Relaxed point defects in AgCuZnGeTe4 (I-4)

Each is one defect in a periodic cell, named by the atoms that it adds and removes. Nearby atoms may have rearranged, and its site needn't be the most stable one. Unless it was free, the lattice is the bulk crystal's, which may come from another functional.

Cu in place of one Te atom (Ag6Cu7Ge6Te23Zn6, charge -1), loosely relaxed in r2SCAN+rVV10:
48
Lattice="3.0487 -9.1461 -6.1031 3.0487 9.1461 -6.1031 9.1461 -3.0487 6.1031" pbc="T T T"
Zn 6.149 -3.111 -9.252
Te 7.687 -1.524 -7.737
Te 4.615 -4.546 -7.59
Te 4.726 1.535 -7.562
Cu 6.462 0.175 -6.368
Ag 9.235 -3.044 -6.067
Ag 3.148 -2.756 -6.081
Cu 6.12 5.996 -6.141
Cu 5.967 -5.957 -5.959
Ag 8.59 1.829 -5.592
Te 10.942 -1.435 -4.673
Te 13.654 -4.668 -4.639
Te 7.508 -4.519 -4.565
Te 4.715 4.52 -4.6
Te 4.619 -7.56 -4.542
Te 4.894 -1.081 -4.541
Cu 6.888 0.66 -4.029
Zn 9.224 0.248 -3.496
Ge 6.197 -9.129 -3.098
Ge 12.314 -3.009 -3.06
Ge 6.148 2.748 -3.118
Zn 9.122 5.978 -3.121
Zn 3.16 -5.978 -2.973
Zn 9.127 -6.004 -3.013
Ge 6.131 -2.906 -2.986
Zn 3.038 0.154 -2.954
Te 7.8 -1.352 -1.667
Te 10.594 -10.593 -1.584
Te 10.634 1.591 -1.627
Te 7.626 4.418 -1.567
Te 10.589 -4.323 -1.511
Te 1.643 -1.643 -1.548
Te 7.631 -7.617 -1.439
Te 4.723 -4.525 -1.374
Te 4.368 1.76 -1.35
Cu 9.274 -9.02 -0.07
Ag 6.077 0.048 -0.061
Cu 9.166 3.039 -0.093
Cu 8.96 -3.022 0.023
Ag 12.119 -0.035 0.052
Te 7.523 -4.75 1.318
Te 4.496 -1.611 1.443
Te 10.737 -7.575 1.485
Te 10.45 -1.584 1.542
Te 7.671 1.662 1.5
Ge 9.16 -6.05 2.971
Ge 9.106 0.091 3.063
Ag 9.172 -3.058 6.034

Cu in place of one Te atom (Ag6Cu7Ge6Te23Zn6, charge -3), loosely relaxed in r2SCAN+rVV10:
48
Lattice="3.0487 -9.1461 -6.1031 3.0487 9.1461 -6.1031 9.1461 -3.0487 6.1031" pbc="T T T"
Zn 5.904 -2.939 -9.23
Te 7.718 -1.643 -7.734
Te 4.576 -4.608 -7.577
Te 5.281 1.766 -6.955
Cu 6.254 -0.408 -6.216
Cu 6.017 -6.067 -6.07
Cu 12.238 -0.042 -6.091
Ag 3.051 9.024 -6.077
Ag 9.258 -3.199 -6.031
Cu 6.116 6.02 -6.044
Ag 9.179 2.554 -5.704
Cu 6.97 1.567 -4.946
Te 4.626 -7.58 -4.556
Te 7.462 -4.612 -4.552
Te 13.439 -4.591 -4.61
Te 10.701 -1.425 -4.622
Te 4.465 4.768 -4.562
Te 4.735 -1.413 -4.517
Zn 8.937 0.546 -3.88
Ge 6.038 2.951 -3.323
Ge 6.147 -9.145 -3.059
Zn 9.164 -6.054 -3.089
Zn 3.053 0.083 -3.019
Ge 12.222 3.03 -3.009
Zn 9.118 6.016 -3.011
Zn 3.232 -6.054 -2.866
Ge 6.177 -2.972 -2.886
Ge 12.319 -2.769 -2.841
Te 7.872 -1.387 -1.696
Te 10.537 1.5 -1.683
Te 7.615 4.358 -1.611
Te 10.635 -10.63 -1.495
Te 7.759 -7.706 -1.531
Te 10.564 -4.468 -1.535
Te 1.686 -1.64 -1.507
Te 4.464 1.693 -1.491
Te 4.726 -4.538 -1.273
Cu 9.057 -3.018 -0.068
Ag 6.1 -0.048 -0.123
Cu 9.173 2.962 -0.117
Ag 12.131 -0.003 -0.038
Ag 12.13 -6.019 0.091
Te 7.687 -4.571 1.492
Te 4.519 -1.594 1.5
Te 10.528 -1.605 1.493
Te 7.691 1.569 1.462
Te 10.653 -7.772 1.63
Ge 9.123 0.019 3.051

Cu in place of one Te atom (Ag6Cu7Ge6Te23Zn6, charge -2, atomic moments summing to 0.7 μB), relaxed in r2SCAN+rVV10:
48
Lattice="3.0487 -9.1461 -6.1031 3.0487 9.1461 -6.1031 9.1461 -3.0487 6.1031" pbc="T T T"
Zn 6.113 -3.086 -9.18
Te 7.67 -1.479 -7.699
Te 4.648 1.52 -7.676
Te 4.603 -4.537 -7.531
Cu 6.361 0.198 -6.381
Ag 9.213 -3.073 -6.086
Ag 3.159 -2.675 -6.073
Cu 6.135 5.889 -6.081
Cu 5.996 -5.929 -5.908
Ag 8.463 1.92 -5.646
Te 10.917 -1.419 -4.727
Te 4.647 -7.585 -4.552
Te 13.657 -4.667 -4.648
Te 4.872 -0.998 -4.566
Te 7.502 -4.482 -4.495
Te 4.635 4.528 -4.534
Cu 6.856 0.662 -4.046
Zn 9.209 0.319 -3.574
Ge 6.222 -9.14 -3.092
Zn 9.108 -6.023 -3.051
Ge 12.247 -3.013 -3.113
Ge 6.131 2.753 -3.13
Zn 9.164 5.976 -3.134
Zn 3.155 -6 -2.985
Zn 3.069 0.183 -2.976
Ge 6.011 -2.919 -2.83
Te 7.864 -1.273 -1.709
Te 10.636 1.627 -1.681
Te 10.655 -10.617 -1.577
Te 7.638 4.422 -1.592
Te 10.564 -4.326 -1.545
Te 1.754 -1.685 -1.54
Te 7.679 -7.643 -1.434
Te 4.377 1.773 -1.331
Te 4.633 -4.916 -1.111
Cu 9.329 -9.042 -0.079
Ag 0.092 -0.067 -0.087
Ag 6.075 0.02 -0.085
Cu 9.169 3.027 -0.099
Cu 8.987 -2.964 -0.018
Ag 12.123 -0.006 -0.015
Te 7.604 -4.702 1.315
Te 4.516 -1.649 1.438
Te 10.78 -7.559 1.473
Te 10.483 -1.556 1.539
Te 7.677 1.644 1.496
Ge 9.219 -6.02 2.97
Ge 9.133 0.102 3.063

Cu in place of one Ge atom (Ag6Cu7Ge5Te24Zn6, charge -3), relaxed in r2SCAN+rVV10:
48
Lattice="3.0487 -9.1461 -6.1031 3.0487 9.1461 -6.1031 9.1461 -3.0487 6.1031" pbc="T T T"
Zn 6.183 -3.095 -9.245
Ge 9.146 -0.027 -9.149
Zn 6.088 3.034 -9.108
Te 4.676 -4.647 -7.6
Te 7.55 -1.451 -7.612
Te 4.656 1.443 -7.528
Ag 9.168 -3.088 -6.151
Cu 6.099 -6.159 -6.123
Cu 6.159 0.004 -6.066
Cu 12.197 -0.023 -6.102
Ag 9.123 2.998 -6.092
Ag 3.056 3.107 -6.072
Cu 6.044 6.103 -6.085
Te 4.64 -7.569 -4.57
Te 7.518 -4.656 -4.623
Te 13.617 -4.66 -4.57
Te 4.658 -1.451 -4.591
Te 10.752 -1.487 -4.585
Te 4.71 4.603 -4.554
Te 7.485 1.507 -4.538
Zn 9.091 0.056 -3.159
Zn 9.162 -6.101 -3.099
Cu 6.096 3.066 -3.073
Ge 6.097 -3.049 -3.046
Ge 12.239 -3.019 -3.045
Zn 3.109 0.089 -2.984
Ge 12.162 3.068 -3.04
Zn 9.088 6.023 -2.963
Te 1.613 -1.592 -1.552
Te 4.559 1.676 -1.56
Te 7.641 4.424 -1.556
Te 10.613 -10.584 -1.529
Te 7.709 -7.709 -1.525
Te 4.49 -4.478 -1.467
Te 10.614 -4.477 -1.527
Te 7.704 -1.595 -1.512
Te 10.582 1.598 -1.524
Cu 9.141 3.083 -0.05
Ag 12.189 -6.116 -0.001
Cu 9.158 -3.036 -0.01
Ag 6.03 -0.003 -0.035
Ag 12.182 6.065 -0.005
Te 10.563 -7.695 1.535
Te 7.697 -4.496 1.488
Te 4.482 -1.615 1.529
Te 10.576 -1.567 1.519
Te 7.713 1.585 1.452
Ge 9.156 0.038 3.051

Cu in place of one Ge atom (Ag6Cu7Ge5Te24Zn6, charge -2, atomic moments summing to 0.8 μB), relaxed in r2SCAN+rVV10:
48
Lattice="3.0487 -9.1461 -6.1031 3.0487 9.1461 -6.1031 9.1461 -3.0487 6.1031" pbc="T T T"
Zn 6.183 -3.109 -9.229
Ge 9.151 -0.014 -9.145
Zn 6.089 3.043 -9.11
Te 4.682 -4.667 -7.605
Te 7.56 -1.46 -7.603
Te 4.65 1.424 -7.546
Cu 6.099 -6.171 -6.109
Ag 9.177 -3.092 -6.14
Cu 6.158 0 -6.067
Cu 12.195 -0.021 -6.101
Ag 9.134 3.003 -6.098
Ag 3.06 3.106 -6.093
Cu 6.055 6.095 -6.094
Te 4.633 -7.58 -4.563
Te 7.513 -4.653 -4.619
Te 13.628 -4.657 -4.563
Te 4.653 -1.457 -4.595
Te 10.746 -1.476 -4.587
Te 7.474 1.526 -4.563
Te 4.722 4.587 -4.57
Zn 9.16 -6.098 -3.095
Ge 6.096 -3.041 -3.052
Zn 9.081 0.069 -3.139
Ge 12.22 -3.031 -3.043
Zn 3.09 0.074 -2.99
Cu 6.106 3.071 -3.046
Zn 9.105 6.037 -2.974
Te 4.548 1.672 -1.578
Te 7.663 4.426 -1.558
Te 10.615 -10.575 -1.524
Te 7.713 -7.707 -1.518
Te 4.506 -4.474 -1.472
Te 10.606 -4.479 -1.519
Te 1.605 -1.601 -1.538
Te 7.691 -1.586 -1.515
Te 10.579 1.613 -1.523
Ag 12.196 -6.122 -0.01
Cu 9.152 -3.026 -0.011
Ag 6.015 0.004 -0.027
Cu 9.149 3.083 -0.031
Ag 12.178 6.067 -0.01
Te 10.563 -7.694 1.532
Te 7.7 -4.496 1.49
Te 4.47 -1.613 1.539
Te 10.575 -1.563 1.509
Te 7.707 1.582 1.457
Ge 9.154 0.032 3.043
Ge 9.124 -6.073 3.052

Zn in place of one Te atom (Ag6Cu6Ge6Te23Zn7, charge -2), loosely relaxed in r2SCAN+rVV10:
48
Lattice="3.0487 -9.1461 -6.1031 3.0487 9.1461 -6.1031 9.1461 -3.0487 6.1031" pbc="T T T"
Zn 6.027 -3.036 -9.168
Te 4.544 1.57 -7.756
Te 7.675 -1.491 -7.706
Te 4.589 -4.542 -7.505
Cu 6.014 -0.047 -6.598
Ag 9.203 -3.092 -6.071
Cu 6.162 5.838 -6.071
Ag 3.237 -2.615 -6.011
Cu 6.021 -5.923 -5.906
Ag 8.966 2.154 -5.495
Te 13.601 -4.641 -4.666
Te 10.887 -1.394 -4.749
Te 4.651 -7.583 -4.563
Te 4.512 4.616 -4.552
Te 4.924 -0.935 -4.514
Zn 6.967 1.005 -4.453
Te 7.487 -4.464 -4.45
Zn 9.19 0.288 -3.518
Ge 12.168 -3.006 -3.154
Ge 5.962 2.873 -3.159
Ge 6.215 -9.148 -3.113
Zn 9.106 -6.014 -3.077
Zn 9.147 5.972 -3.105
Zn 3.178 -6.011 -2.978
Zn 3.065 0.213 -2.964
Ge 5.968 -2.922 -2.73
Te 7.912 -1.312 -1.66
Te 10.623 1.626 -1.652
Te 10.684 -10.667 -1.558
Te 7.595 4.392 -1.621
Te 7.753 -7.709 -1.479
Te 10.594 -4.378 -1.537
Te 1.81 -1.72 -1.541
Te 4.4 1.763 -1.315
Te 4.619 -5.058 -1.022
Cu 9.396 -9.071 -0.054
Ag 0.141 -0.12 -0.08
Ag 6.091 -0.026 -0.089
Cu 9.121 3.014 -0.092
Cu 9.017 -3.011 -0.041
Ag 12.065 -0.019 0.017
Te 7.637 -4.702 1.369
Te 4.519 -1.676 1.431
Te 10.811 -7.537 1.474
Te 7.666 1.614 1.505
Te 10.467 -1.591 1.564
Ge 9.237 -6.051 3.013
Ge 9.129 0.089 3.082

Zn in place of one Te atom (Ag6Cu6Ge6Te23Zn7, charge -4), loosely relaxed in r2SCAN+rVV10:
48
Lattice="3.0487 -9.1461 -6.1031 3.0487 9.1461 -6.1031 9.1461 -3.0487 6.1031" pbc="T T T"
Zn 5.847 -2.93 -9.177
Te 7.645 -1.602 -7.699
Te 4.542 -4.612 -7.562
Te 5.094 1.672 -7.073
Cu 6.155 -0.366 -6.21
Cu 6.031 -6.041 -6.057
Ag 9.227 -3.203 -6.126
Ag 3.138 8.997 -6.063
Cu 6.149 5.99 -6
Ag 9.337 2.523 -5.616
Zn 7.06 1.613 -4.985
Te 10.716 -1.446 -4.706
Te 13.439 -4.596 -4.646
Te 4.62 -7.529 -4.535
Te 7.464 -4.571 -4.541
Te 4.694 -1.411 -4.503
Te 4.436 4.821 -4.526
Zn 9.03 0.461 -3.821
Ge 5.957 3.018 -3.303
Ge 6.148 -9.156 -3.084
Zn 9.098 -6.049 -3.105
Zn 3.058 0.089 -3.054
Zn 9.149 6.008 -3.062
Ge 12.268 -2.805 -2.901
Zn 3.243 -6.053 -2.825
Ge 6.119 -2.998 -2.743
Te 7.919 -1.243 -1.786
Te 10.504 1.472 -1.69
Te 7.638 4.348 -1.653
Te 10.523 -4.45 -1.558
Te 10.671 -10.695 -1.505
Te 7.804 -7.749 -1.523
Te 1.772 -1.663 -1.503
Te 4.455 1.709 -1.499
Te 4.679 -4.81 -1.001
Cu 9.047 -2.91 -0.172
Ag 6.098 -0.055 -0.156
Cu 9.147 2.938 -0.125
Cu 9.289 -9.207 0.01
Ag 12.115 0.065 0.021
Ag 12.103 -5.976 0.069
Te 7.743 -4.473 1.448
Te 4.575 -1.624 1.488
Te 10.515 -1.589 1.492
Te 7.661 1.578 1.478
Te 10.724 -7.791 1.65
Ge 9.106 0.012 3.046
Ge 9.194 -6.099 3.07

Zn in place of one Te atom (Ag6Cu6Ge6Te23Zn7, charge +1, atomic moments summing to 0.7 μB), relaxed in r2SCAN+rVV10:
48
Lattice="3.0487 -9.1461 -6.1031 3.0487 9.1461 -6.1031 9.1461 -3.0487 6.1031" pbc="T T T"
Zn 6.082 -3.068 -9.182
Te 7.659 -1.511 -7.669
Te 4.622 -4.618 -7.598
Te 4.674 1.476 -7.564
Cu 6.14 -0.113 -6.261
Cu 6.048 -6.04 -6.056
Ag 9.027 2.883 -6.099
Cu 6.052 6.113 -6.091
Ag 9.18 -3.054 -6.014
Ag 3.133 -2.911 -6.046
Te 4.654 -7.577 -4.597
Te 13.622 -4.652 -4.608
Te 7.522 -4.622 -4.561
Te 10.892 -1.488 -4.627
Zn 7.493 1.224 -4.582
Te 4.637 4.631 -4.623
Te 4.789 -1.319 -4.514
Ge 6.156 2.989 -3.182
Ge 6.137 -9.137 -3.092
Zn 3.081 -6.083 -3.056
Zn 9.3 -0.094 -3.093
Zn 9.155 -6.102 -3.046
Ge 12.253 -3.078 -3.008
Ge 6.147 -3.031 -2.992
Zn 3.028 0.085 -3.001
Zn 9.113 6.1 -3.033
Te 10.623 -10.572 -1.532
Te 7.695 -7.736 -1.481
Te 4.489 -4.467 -1.454
Te 10.6 -4.461 -1.486
Te 1.59 -1.602 -1.528
Te 7.728 -1.532 -1.502
Te 10.575 1.621 -1.54
Te 4.477 1.734 -1.531
Te 7.63 4.49 -1.537
Ag 6.027 0.063 -0.065
Cu 9.232 -9.116 -0.008
Cu 9.071 -3.093 0.033
Ag 12.137 -0.015 0.021
Cu 9.109 3.072 -0.04
Ag 12.179 6.083 -0.019
Te 10.638 -7.632 1.499
Te 7.587 -4.601 1.492
Te 4.484 -1.583 1.476
Te 10.509 -1.598 1.517
Te 7.688 1.595 1.482
Ge 9.149 -6.084 3.032
Ge 9.134 0.042 3.042

Zn in place of one Te atom (Ag6Cu6Ge6Te23Zn7, charge -1, atomic moments summing to 0.7 μB), relaxed in r2SCAN+rVV10:
48
Lattice="3.0487 -9.1461 -6.1031 3.0487 9.1461 -6.1031 9.1461 -3.0487 6.1031" pbc="T T T"
Zn 6.03 -3.037 -9.18
Te 7.679 -1.516 -7.706
Te 4.575 1.556 -7.697
Te 4.602 -4.565 -7.533
Cu 6.023 -0.093 -6.547
Ag 9.222 -3.091 -6.065
Cu 6.142 5.904 -6.054
Ag 3.213 -2.692 -6.024
Cu 6.005 -5.956 -5.926
Ag 8.919 2.236 -5.541
Te 13.602 -4.634 -4.662
Te 10.898 -1.402 -4.739
Te 4.542 4.607 -4.563
Te 4.639 -7.582 -4.548
Te 7.519 -4.526 -4.503
Te 4.892 -1.031 -4.486
Zn 6.967 0.998 -4.446
Zn 9.227 0.31 -3.528
Ge 6.204 -9.135 -3.091
Zn 9.136 -6.041 -3.051
Ge 12.19 -3.009 -3.13
Ge 5.963 2.865 -3.137
Zn 9.13 5.989 -3.094
Zn 3.172 -6.009 -2.978
Zn 3.032 0.191 -2.957
Ge 6.104 -2.96 -2.824
Te 7.908 -1.336 -1.673
Te 10.661 -10.647 -1.558
Te 10.62 1.633 -1.645
Te 7.592 4.386 -1.61
Te 7.728 -7.69 -1.461
Te 10.605 -4.385 -1.524
Te 1.757 -1.696 -1.529
Te 4.393 1.735 -1.32
Te 4.649 -4.849 -1.129
Cu 9.367 -9.063 -0.056
Ag 0.105 -0.085 -0.071
Ag 6.111 -0.021 -0.095
Cu 9.127 3.023 -0.088
Cu 9.024 -3.022 -0.029
Ag 12.071 -0.014 0.023
Te 7.619 -4.687 1.381
Te 10.785 -7.56 1.484
Te 4.511 -1.637 1.45
Te 7.676 1.614 1.5
Te 10.465 -1.591 1.553
Ge 9.226 -6.048 3.007
Ge 9.123 0.078 3.076

Ge in place of one Te atom (Ag6Cu6Ge7Te23Zn6, charge -2), relaxed in r2SCAN+rVV10:
48
Lattice="3.0487 -9.1461 -6.1031 3.0487 9.1461 -6.1031 9.1461 -3.0487 6.1031" pbc="T T T"
Zn 6.124 -3.055 -9.146
Ge 9.149 0.01 -9.132
Zn 6.118 3.059 -9.088
Te 4.647 -4.669 -7.586
Te 7.541 -1.412 -7.588
Te 4.697 1.423 -7.538
Ag 9.135 -3.088 -6.156
Cu 6.117 -6.114 -6.094
Cu 12.184 -0.006 -6.086
Ag 3.062 3.069 -6.112
Cu 6.1 6.054 -6.098
Cu 6.141 0.041 -6.027
Ag 9.116 2.969 -5.915
Ge 7.537 1.408 -4.764
Te 4.653 -7.562 -4.584
Te 13.61 -4.662 -4.577
Te 7.506 -4.622 -4.572
Te 10.698 -1.453 -4.606
Te 4.641 -1.438 -4.62
Te 4.678 4.617 -4.549
Zn 8.989 0.185 -3.25
Ge 6.281 2.885 -3.284
Zn 9.143 -6.09 -3.063
Ge 12.216 -2.973 -3.071
Ge 6.068 -3.01 -3.009
Zn 3.095 0.059 -3.041
Ge 12.175 3.067 -3.017
Zn 9.131 6.07 -3.031
Te 7.733 -1.569 -1.55
Te 4.563 1.675 -1.554
Te 7.669 4.444 -1.552
Te 10.603 -10.575 -1.499
Te 7.686 -7.679 -1.48
Te 10.629 -4.466 -1.534
Te 1.643 -1.611 -1.521
Te 10.575 1.588 -1.527
Te 4.577 -4.554 -1.407
Ag 6.064 -0.03 -0.051
Ag 12.171 -6.121 0.001
Cu 9.159 -3.028 -0.047
Cu 9.143 3.043 -0.032
Ag 12.191 6.059 -0.008
Te 7.743 -4.473 1.505
Te 4.47 -1.592 1.525
Te 10.569 -1.568 1.508
Te 7.694 1.572 1.482
Te 10.566 -7.697 1.565
Ge 9.142 0.018 3.049

Ge in place of one Ag atom (Ag5Cu6Ge7Te24Zn6, charge +3), relaxed in r2SCAN+rVV10:
48
Lattice="3.0487 -9.1461 -6.1031 3.0487 9.1461 -6.1031 9.1461 -3.0487 6.1031" pbc="T T T"
Ge 6.101 -0.003 -12.193
Zn 6.212 -3.075 -9.166
Ge 9.19 -0.088 -9.109
Zn 6.003 3.11 -9.132
Te 4.657 -4.582 -7.609
Te 7.543 -1.441 -7.579
Te 4.668 1.421 -7.606
Cu 6.068 -6.102 -6.193
Ag 9.106 3.029 -6.151
Ag 9.049 -3.144 -6.084
Cu 6.069 -0.032 -6.072
Ag 3.066 3.015 -6.108
Cu 12.176 -0.046 -6.041
Te 4.669 -7.563 -4.646
Te 7.44 -4.715 -4.552
Te 13.622 -4.631 -4.644
Te 4.62 -1.489 -4.581
Te 10.671 -1.501 -4.625
Te 7.509 1.456 -4.613
Te 4.685 4.606 -4.615
Zn 9.158 -6.099 -3.053
Zn 9.087 -0.004 -3.074
Zn 3.125 0.1 -3.07
Ge 12.064 3.045 -3.062
Ge 6.13 3.052 -3.071
Zn 9.14 5.998 -3.064
Ge 6.079 -3.034 -3.038
Ge 12.155 -2.947 -3.038
Te 10.642 -10.571 -1.463
Te 7.71 -7.742 -1.504
Te 10.633 -4.479 -1.54
Te 4.46 -4.449 -1.514
Te 7.687 -1.629 -1.504
Te 10.603 1.545 -1.511
Te 4.564 1.638 -1.5
Te 7.67 4.482 -1.486
Te 1.586 -1.576 -1.448
Cu 9.181 3.036 -0.069
Ag 12.155 -6.103 0.002
Cu 9.158 -3.064 -0.041
Ag 6.163 0.04 -0.011
Cu 3.071 -2.996 0.072
Te 7.692 -4.51 1.448
Te 10.518 -7.632 1.526
Te 4.571 -1.564 1.523
Te 10.582 -1.615 1.49
Te 7.772 1.605 1.531
Ge 9.276 0.045 3.022

Ge in place of one Ag atom (Ag5Cu6Ge7Te24Zn6, charge +2, atomic moments summing to 0.7 μB), relaxed in r2SCAN+rVV10:
48
Lattice="3.0487 -9.1461 -6.1031 3.0487 9.1461 -6.1031 9.1461 -3.0487 6.1031" pbc="T T T"
Zn 6.181 -3.079 -9.136
Ge 9.173 -0.067 -9.126
Zn 6.017 3.084 -9.128
Te 4.649 -4.617 -7.598
Te 7.554 -1.439 -7.58
Te 4.654 1.422 -7.589
Cu 6.093 -6.103 -6.173
Ag 9.088 -3.116 -6.093
Cu 6.088 -0.021 -6.082
Cu 12.162 -0.029 -6.061
Ag 9.117 3.02 -6.133
Cu 6.117 6.1 -6.062
Ge 3.056 9.129 -6.101
Te 4.692 -7.528 -4.588
Te 7.476 -4.68 -4.572
Te 4.645 -1.493 -4.606
Te 10.703 -1.493 -4.609
Te 7.516 1.456 -4.597
Te 4.67 4.613 -4.609
Te 13.583 -4.662 -4.547
Zn 9.15 -6.101 -3.058
Zn 9.12 0.001 -3.057
Zn 3.124 0.08 -3.106
Ge 6.129 3.064 -3.066
Ge 12.122 3.053 -3.067
Zn 9.142 6.04 -3.073
Ge 6.091 -3.038 -3.045
Ge 12.149 -2.983 -3.012
Te 10.61 -10.524 -1.52
Te 7.695 -7.733 -1.512
Te 4.489 -4.478 -1.516
Te 10.601 -4.486 -1.507
Te 1.658 -1.618 -1.528
Te 7.686 -1.62 -1.502
Te 4.553 1.635 -1.515
Te 10.609 1.593 -1.503
Te 7.69 4.494 -1.494
Ag 12.156 -6.111 0.001
Cu 9.138 -3.057 -0.022
Ag 6.119 0.013 -0.015
Ag 12.194 -0.021 -0.011
Cu 9.166 3.052 -0.038
Te 10.528 -7.666 1.519
Te 7.695 -4.516 1.465
Te 4.525 -1.581 1.506
Te 10.568 -1.599 1.49
Te 7.733 1.599 1.5
Ge 9.227 0.053 3.012

Ge in place of one Cu atom (Ag6Cu5Ge7Te24Zn6, charge +3), relaxed in r2SCAN+rVV10:
48
Lattice="3.0487 -9.1461 -6.1031 3.0487 9.1461 -6.1031 9.1461 -3.0487 6.1031" pbc="T T T"
Zn 5.971 -3.115 -9.199
Te 7.614 -1.488 -7.662
Te 4.607 1.5 -7.68
Te 4.636 -4.698 -7.598
Cu 6.092 -6.115 -6.102
Ge 6.093 0.002 -6.094
Ag 9.167 -3.063 -6.029
Te 4.643 -7.576 -4.631
Te 7.526 -4.669 -4.598
Te 13.629 -4.648 -4.647
Te 4.574 -1.527 -4.553
Te 10.84 -1.471 -4.601
Te 4.639 4.668 -4.615
Te 7.602 1.53 -4.52
Ge 6.171 -9.031 -3.09
Zn 9.169 -6.115 -3.065
Zn 3.179 -6.002 -3.117
Ge 12.147 -3.171 -3.096
Ge 6.22 -3.068 -3.012
Zn 9.245 -0.107 -2.993
Zn 2.952 0.118 -3.018
Ge 6 3.128 -2.987
Te 10.619 -10.587 -1.525
Te 7.74 -7.702 -1.473
Te 10.563 -4.487 -1.483
Te 4.528 -4.407 -1.507
Te 1.616 -1.62 -1.52
Te 7.699 -1.586 -1.454
Te 4.508 1.601 -1.48
Te 10.621 1.612 -1.505
Te 7.688 4.493 -1.506
Ag 6.082 -6.103 -0.093
Ag 12.153 -6.138 -0.071
Cu 9.203 -9.147 -0.016
Cu 9.109 -3.078 0.023
Cu 3.042 -3.034 0.007
Ag 6.068 -0.021 0.041
Ag 12.168 -0.015 0.047
Cu 9.135 3.033 -0.025
Te 10.578 -7.685 1.524
Te 7.674 -4.557 1.494
Te 4.441 -1.593 1.541
Te 10.503 -1.577 1.502
Te 7.701 1.59 1.488
Zn 6.115 -3.039 3.042
Ge 9.114 0.027 3.045
Ge 9.149 -6.081 3.05
Ag 9.148 -3.071 6.046

Ge in place of one Cu atom (Ag6Cu5Ge7Te24Zn6, charge +1), relaxed in r2SCAN+rVV10:
48
Lattice="3.0487 -9.1461 -6.1031 3.0487 9.1461 -6.1031 9.1461 -3.0487 6.1031" pbc="T T T"
Zn 6.06 -3.049 -9.223
Te 4.469 1.801 -7.938
Te 7.621 -1.38 -7.756
Te 4.684 -4.624 -7.593
Ge 5.81 0.035 -6.213
Cu 6.122 -6.058 -6.093
Ag 9.052 -3.035 -6.103
Ag 3.171 -2.94 -6.099
Ag 9.188 2.88 -6.069
Cu 6.132 6.021 -6.116
Te 4.676 -7.579 -4.689
Te 10.74 -1.444 -4.693
Te 13.597 -4.619 -4.628
Te 4.645 4.615 -4.61
Te 7.53 -4.638 -4.537
Te 7.512 1.431 -4.487
Te 4.655 -1.585 -4.253
Zn 3.156 -5.946 -3.277
Ge 6.201 -9.075 -3.157
Zn 9.228 -6.065 -3.057
Ge 12.144 -3.02 -3.134
Ge 12.177 3.021 -3.059
Zn 9.175 -0.122 -3.017
Ge 6.035 3.072 -3.001
Zn 2.983 0.011 -2.891
Ge 6.148 -3.182 -2.845
Te 10.64 -10.582 -1.531
Te 7.771 -7.713 -1.544
Te 10.665 -4.445 -1.484
Te 1.568 -1.709 -1.455
Te 10.55 1.617 -1.523
Te 7.648 4.517 -1.502
Te 4.518 -4.649 -1.413
Te 7.739 -1.66 -1.419
Te 4.523 1.617 -1.431
Cu 9.197 -9.153 -0.034
Ag 6.131 -0.02 0.005
Cu 9.109 3.073 -0.027
Ag 12.181 6.063 -0.042
Cu 9.164 -3.115 0.064
Ag 12.082 0.001 0.081
Te 10.574 -7.574 1.387
Te 7.679 -4.563 1.517
Te 4.501 -1.623 1.46
Te 7.735 1.582 1.5
Te 10.565 -1.643 1.588
Zn 6.106 -3.047 3.041
Ge 9.176 0.038 3.066
